Relaxed surfaces of SbLa4O4Cl2 (I4/mmm)

Miller indices refer to the conventional cell with roughly a = 4.1 Å, c = 27.3 Å. A slab's termination, or an adsorbate's site, needn't be the most stable one. Unless it was free, the lattice is the bulk crystal's, which may come from another functional.

A (001) slab (2 Cl, 4 La, 4 O and 1 Sb atoms), relaxed in r2SCAN+rVV10:
11
Lattice="4.068 0 0 0 4.068 0 0 0 27.7209" pbc="T T F"
Cl 0 0 7.755
La 2.034 2.034 9.164
O 2.034 0 10.39
O 0 2.034 10.39
La 0 0 11.602
Sb 2.034 2.034 13.86
La 0 0 16.119
O 2.034 0 17.331
O 0 2.034 17.331
La 2.034 2.034 18.557
Cl 0 0 19.966

A (103) slab (12 Cl, 24 La, 24 O and 6 Sb atoms), relaxed in r2SCAN+rVV10 with the first 24 atoms held:
66
Lattice="8.1359 0 0 -2.034 15.1883 0 0 0 26.8157" pbc="T T F"
Sb 2.034 13.554 11.545
Sb 6.102 13.554 11.545
O 2.034 9.557 12.013
O 6.102 9.557 12.013
Cl 2.034 4.714 12.109
Cl 6.102 4.714 12.109
La 0 10.668 12.5
La 4.068 10.668 12.5
O 2.034 1.546 12.94
O 6.102 1.546 12.94
La 0 2.67 13.434
La 4.068 2.67 13.434
La 2.034 7.615 13.382
La 6.102 7.615 13.382
O 0 8.74 13.875
O 4.068 8.74 13.875
La 0 14.805 14.315
La 4.068 14.805 14.315
Cl 0 5.571 14.706
Cl 4.068 5.571 14.706
O 0 0.728 14.803
O 4.068 0.728 14.803
Sb 2.034 11.92 15.27
Sb 6.102 11.92 15.27
Cl 2.035 6.487 8.334
Cl 6.102 6.454 8.327
O 6.103 10.989 8.343
O 2.034 11.116 8.314
La -0.029 12.067 8.792
La 4.098 12.067 8.792
Sb 6.102 14.674 8.801
O 2.043 3.344 9.238
O 6.093 3.339 9.241
La 0 4.368 9.632
La 4.068 4.39 9.668
La 2.034 9.148 9.686
La 6.103 9.101 9.694
O 0.003 10.215 10.119
O 4.065 10.215 10.118
La 2.02 1.406 10.56
La 6.116 1.405 10.56
O 4.067 2.453 11.039
Cl 0.004 7.168 11.036
Cl 4.064 7.176 11.041
O 0 2.475 11.074
O 2.034 7.81 15.742
Cl 2.03 3.117 15.779
Cl 6.105 3.11 15.775
O 6.102 7.833 15.776
La 0.014 8.879 16.256
La 4.054 8.881 16.256
O 2.031 0.07 16.697
O 6.104 0.071 16.697
La 0 1.138 17.13
La 4.067 1.185 17.121
La 6.102 5.895 17.147
La 2.034 5.917 17.184
O -0.009 6.942 17.578
O 4.077 6.947 17.575
Sb 2.034 10.8 18.015
La 0.029 13.406 18.024
La 4.038 13.407 18.024
Cl -0.001 3.798 18.482
Cl 4.068 3.831 18.489
O 6.102 14.358 18.502
O 2.033 14.484 18.473

A (101) slab (12 Cl, 24 La, 24 O and 6 Sb atoms), relaxed in r2SCAN+rVV10:
66
Lattice="8.1359 0 0 -2.034 14.0565 0 0 0 27.7154" pbc="T T F"
O 2.046 3.785 8.399
O 6.088 3.786 8.398
La 0 4.756 8.719
La 4.066 4.795 8.744
Sb 6.1 14.001 8.71
Cl 0.009 7.701 8.848
Cl 4.06 7.737 8.842
O 2.033 10.486 9.286
O 6.106 10.382 9.352
La -0.027 11.443 9.473
La 4.097 11.436 9.467
La 2.016 2.081 10.206
La 6.118 2.081 10.205
O 4.067 3.219 10.386
O 0 3.273 10.437
Cl 2.044 5.709 10.871
Cl 6.091 5.699 10.867
La 2.035 8.845 10.976
La 6.103 8.803 11.008
O 0.005 10.02 11.274
O 4.064 10.022 11.273
Sb 6.1 13.52 11.593
Sb 2.034 13.512 11.733
O 2.03 2.844 12.43
O 6.105 2.843 12.43
La 4.067 4.048 12.679
La -0.001 4.073 12.697
Cl -0.003 7.218 12.958
Cl 4.072 7.217 12.964
O 2.034 9.775 13.263
O 6.103 9.778 13.263
La 0.004 10.969 13.457
La 4.066 10.969 13.456
La 2.03 1.322 14.259
La 6.104 1.322 14.259
O 0 2.516 14.453
O 4.067 2.512 14.453
Cl 2.037 5.072 14.757
Cl 6.098 5.073 14.752
La 2.035 8.218 15.019
La 6.102 8.243 15.037
O 0.004 9.447 15.285
O 4.065 9.448 15.286
Sb 6.102 12.835 15.982
Sb 2.036 12.827 16.123
O 2.028 2.27 16.442
O 6.106 2.269 16.442
La -0.001 3.445 16.739
La 4.067 3.488 16.707
Cl -0.01 6.581 16.844
Cl 4.079 6.591 16.849
O 2.034 9.017 17.278
O 6.103 9.072 17.329
La 0.017 10.21 17.509
La 4.052 10.209 17.51
La 2.061 0.847 18.242
La 6.073 0.854 18.248
O 0.001 1.804 18.429
O 4.064 1.909 18.364
Cl 2.025 4.59 18.868
Cl 6.11 4.554 18.873
La 2.034 7.534 18.996
La 6.104 7.495 18.972
Sb 2.036 12.346 19.006
O -0.012 8.505 19.317
O 4.082 8.504 19.317

A (103) slab (6 Cl, 12 La, 12 O and 3 Sb atoms), relaxed in r2SCAN+rVV10 with the first 13 atoms held:
33
Lattice="4.068 0 0 -2.034 15.1883 0 0 0 26.3481" pbc="T T F"
O 0 2.363 11.078
Sb 2.034 13.554 11.545
O 2.034 9.557 12.013
Cl 2.034 4.714 12.109
La 0 10.668 12.5
O 2.034 1.546 12.94
La 0 2.67 13.434
La 2.034 7.615 13.382
O 0 8.74 13.875
La 0 14.805 14.315
Cl 0 5.571 14.706
O 0 0.728 14.803
Sb 2.034 11.92 15.27
O 2.034 10.779 8.201
Cl 2.034 6.391 8.372
La 0 11.868 8.572
Sb 2.034 14.493 8.839
O 2.034 3.29 9.251
La 0 4.286 9.647
La 2.034 9.039 9.694
O 0 10.174 10.12
La 2.034 1.321 10.539
Cl 0 7.13 11.097
Cl 2.034 3.115 15.829
O 2.034 7.918 15.774
La 0 8.993 16.167
O 2.034 0.072 16.722
La 0 1.142 17.118
La 2.034 5.986 17.147
O 0 7.074 17.572
La 0 13.302 17.796
O 2.034 14.238 18.377
Cl 0 3.883 18.476

A (219) slab (14 Cl, 28 La, 28 O and 7 Sb atoms), relaxed in r2SCAN+rVV10 with the first 27 atoms held:
77
Lattice="9.0962 0 0 -2.7289 16.1391 0 0 0 26.7579" pbc="T T F"
La 6.367 10.713 11.449
O 4.548 12.221 11.618
Sb 3.638 8.305 11.811
O 2.729 4.39 12.005
La 0.91 5.897 12.173
O -1.819 12.682 12.401
Cl 4.548 1.716 12.523
La 7.277 3.332 12.628
La 5.458 14.202 12.562
Cl -0.91 15.818 12.667
O 5.458 4.851 12.789
La 2.729 11.636 13.017
O 0.91 13.144 13.185
Sb 0 9.228 13.379
O 8.187 5.313 13.573
La 6.367 6.82 13.741
O 3.638 13.605 13.969
Cl 0.91 2.638 14.091
La 1.819 15.125 14.13
Cl 7.277 0.602 14.234
La 3.638 4.254 14.196
O 1.819 5.774 14.356
La -0.91 12.559 14.585
O 6.367 14.066 14.753
Sb 5.458 10.151 14.947
O 4.548 6.236 15.14
La 2.729 7.743 15.309
Cl 3.602 15.03 7.74
La 8.869 0.544 8.239
O 7.198 1.989 8.152
La 4.48 9.092 8.425
O 2.723 10.479 8.476
O 0.731 2.386 8.868
La 8.16 3.975 9.086
Cl -0.013 15.952 9.16
O 5.332 10.814 9.325
La 3.674 12.404 9.442
La 5.39 1.425 9.522
Sb 2.302 6.988 9.46
Cl 6.342 14.012 9.552
O 3.75 2.909 9.686
La 0.861 9.914 9.903
Sb 7.023 7.337 10.078
O -0.843 11.303 10.163
O 6.408 3.4 10.428
La 4.557 4.911 10.621
O 1.831 11.843 10.798
La 1.887 2.403 10.943
Cl 8.134 0.777 11.028
La -0.066 13.285 10.998
Cl 2.7 14.924 11.114
O 0.008 3.914 11.158
Cl 6.396 3.533 15.644
O -0.008 14.543 15.6
Cl 3.691 1.54 15.73
La 0.066 5.171 15.76
La -1.887 16.053 15.815
O 7.265 6.614 15.96
La 4.539 13.546 16.137
O 2.689 15.056 16.33
O 0.843 7.153 16.595
Sb 2.073 11.119 16.68
La -0.861 8.543 16.855
O 5.346 15.548 17.072
La 6.436 0.893 17.236
Cl 2.754 4.445 17.206
La 5.422 6.053 17.316
Sb 6.794 11.469 17.298
O 3.764 7.643 17.433
Cl 0.013 2.505 17.598
La 0.936 14.481 17.672
O -0.731 16.07 17.89
O 6.373 7.978 18.282
La 4.616 9.364 18.333
La 2.956 1.774 18.519
O 4.627 0.328 18.606
Cl 5.494 3.426 19.018

A (100) slab (12 Cl, 24 La, 24 O and 6 Sb atoms), relaxed in r2SCAN+rVV10:
66
Lattice="4.068 0 0 0 27.8172 0 0 0 25.8099" pbc="T T F"
Cl 2.034 5.954 7.742
O 0 9.921 7.741
O 0 17.896 7.741
Cl 2.034 21.863 7.742
O 0 3.191 7.9
O 0 24.627 7.9
La 2.034 2.203 8.046
La 2.034 8.913 7.966
La 2.034 18.905 7.966
La 2.034 25.614 8.046
Sb 2.034 13.909 8.805
La 0 11.434 9.711
La 0 16.383 9.711
Sb 0 0 9.779
La 0 4.658 9.77
O 2.034 10.207 9.817
O 2.034 17.61 9.817
La 0 23.159 9.77
O 2.034 3.44 9.887
O 2.034 24.378 9.887
Cl 0 7.727 9.979
Cl 0 20.091 9.979
Sb 2.034 13.909 11.648
O 0 3.432 11.887
Cl 2.034 5.995 11.89
O 0 10.403 11.867
O 0 17.414 11.867
Cl 2.034 21.822 11.89
O 0 24.386 11.887
La 2.034 2.211 11.983
La 2.034 9.164 11.962
La 2.034 18.653 11.962
La 2.034 25.606 11.983
La 0 4.744 13.847
La 0 11.697 13.827
La 0 16.12 13.827
La 0 23.073 13.847
O 2.034 3.506 13.943
Cl 0 7.914 13.92
O 2.034 10.477 13.923
O 2.034 17.34 13.923
Cl 0 19.904 13.92
O 2.034 24.312 13.943
Sb 0 0 14.162
Cl 2.034 6.182 15.831
Cl 2.034 21.635 15.831
O 0 10.469 15.923
O 0 17.348 15.923
O 0 3.702 15.993
La 2.034 9.25 16.04
Sb 2.034 13.909 16.031
La 2.034 18.567 16.04
O 0 24.116 15.993
La 2.034 2.475 16.099
La 2.034 25.343 16.099
Sb 0 0 17.005
La 0 4.996 17.844
La 0 11.705 17.764
La 0 16.112 17.764
La 0 22.821 17.844
O 2.034 10.718 17.91
O 2.034 17.099 17.91
O 2.034 3.987 18.069
Cl 0 7.955 18.067
Cl 0 19.863 18.067
O 2.034 23.83 18.069

A (114) slab (8 Cl, 16 La, 16 O and 4 Sb atoms), relaxed in r2SCAN+rVV10:
44
Lattice="5.753 0 0 2.8765 15.0514 0 0 0 25.3409" pbc="T T F"
Cl 2.876 5.674 7.932
La 5.753 4.417 8.124
La 2.876 11.927 8.252
O 1.346 2.844 8.731
O 4.407 2.844 8.731
O 4.197 10.3 8.724
O 7.309 10.3 8.724
Cl 5.753 7.278 8.975
Sb 5.753 13.852 9.031
La 2.876 8.51 9.459
La 5.753 1.103 9.561
La 2.876 3.271 10.42
La 5.753 10.666 10.389
Cl 5.753 4.529 11.043
O 1.423 1.621 11.346
O 4.33 1.621 11.346
O 4.304 9.009 11.296
O 7.202 9.009 11.296
Cl 2.876 6.137 11.602
Sb 2.876 12.784 11.623
La 5.753 7.368 12.157
La 5.753 15.036 12.25
La 2.876 9.57 13.091
La 5.753 2.187 13.184
Cl 2.876 3.417 13.739
Sb 5.753 11.822 13.718
O 1.449 0.545 14.045
O 4.304 0.545 14.045
O 4.33 7.933 13.995
O 7.176 7.933 13.995
Cl 5.753 5.025 14.298
La 2.876 6.283 14.921
La 2.876 13.939 14.952
La 5.753 8.452 15.78
La 2.876 1.044 15.882
Sb 2.876 10.754 16.309
Cl 5.753 2.276 16.366
O 1.346 6.71 16.61
O 4.407 6.71 16.61
O 4.433 14.306 16.617
O 7.073 14.306 16.617
La 5.753 12.679 17.089
La 5.753 5.137 17.217
Cl 2.876 3.881 17.409

A (114) slab (12 Cl, 24 La, 24 O and 6 Sb atoms), relaxed in r2SCAN+rVV10:
66
Lattice="5.753 0 0 2.8765 15.0514 0 0 0 30.657" pbc="T T F"
Cl 2.876 5.687 7.942
La 5.753 4.426 8.142
La 2.876 11.893 8.208
O 1.346 2.846 8.733
O 4.407 2.846 8.733
O 4.204 10.29 8.729
O 7.302 10.29 8.729
Cl 5.753 7.28 9.017
Sb 5.753 13.846 9.005
La 5.753 1.09 9.541
La 2.876 8.517 9.484
La 2.876 3.251 10.423
La 5.753 10.69 10.406
Cl 5.753 4.521 11.067
O 1.423 1.584 11.331
O 4.33 1.584 11.331
O 4.299 9.043 11.321
O 7.207 9.043 11.321
Sb 2.876 12.83 11.464
Cl 2.876 6.145 11.603
La 5.753 7.395 12.177
La 5.753 14.975 12.22
La 2.876 9.636 13.104
La 5.753 2.156 13.153
Cl 2.876 3.386 13.642
Sb 5.753 11.771 13.929
O 1.433 0.477 14.017
O 4.32 0.477 14.017
O 4.312 7.976 13.986
O 7.194 7.976 13.986
Cl 5.753 5.064 14.351
La 2.876 6.294 14.844
La 2.876 13.854 14.885
La 2.876 1.062 15.813
La 5.753 8.553 15.772
Cl 5.753 2.292 16.306
O 1.433 6.878 16.641
O 4.32 6.878 16.641
Sb 2.876 10.635 16.728
O 4.318 14.431 16.671
O 7.188 14.431 16.671
Cl 2.876 3.97 17.015
La 5.753 5.199 17.504
La 5.753 12.771 17.553
La 2.876 7.432 18.437
La 2.876 15.012 18.48
Cl 2.876 1.21 19.054
Sb 5.753 9.576 19.193
O 1.423 5.772 19.326
O 4.33 5.772 19.326
O 4.331 13.364 19.337
O 7.175 13.364 19.337
Cl 5.753 2.834 19.59
La 2.876 4.104 20.234
La 2.876 11.717 20.251
La 5.753 6.265 21.116
La 5.753 13.89 21.173
Cl 5.753 0.076 21.64
Sb 2.876 8.561 21.652
O 1.346 4.509 21.924
O 4.407 4.509 21.924
O 4.426 12.116 21.928
O 7.08 12.116 21.928
La 5.753 10.513 22.449
La 5.753 2.93 22.515
Cl 2.876 1.668 22.715
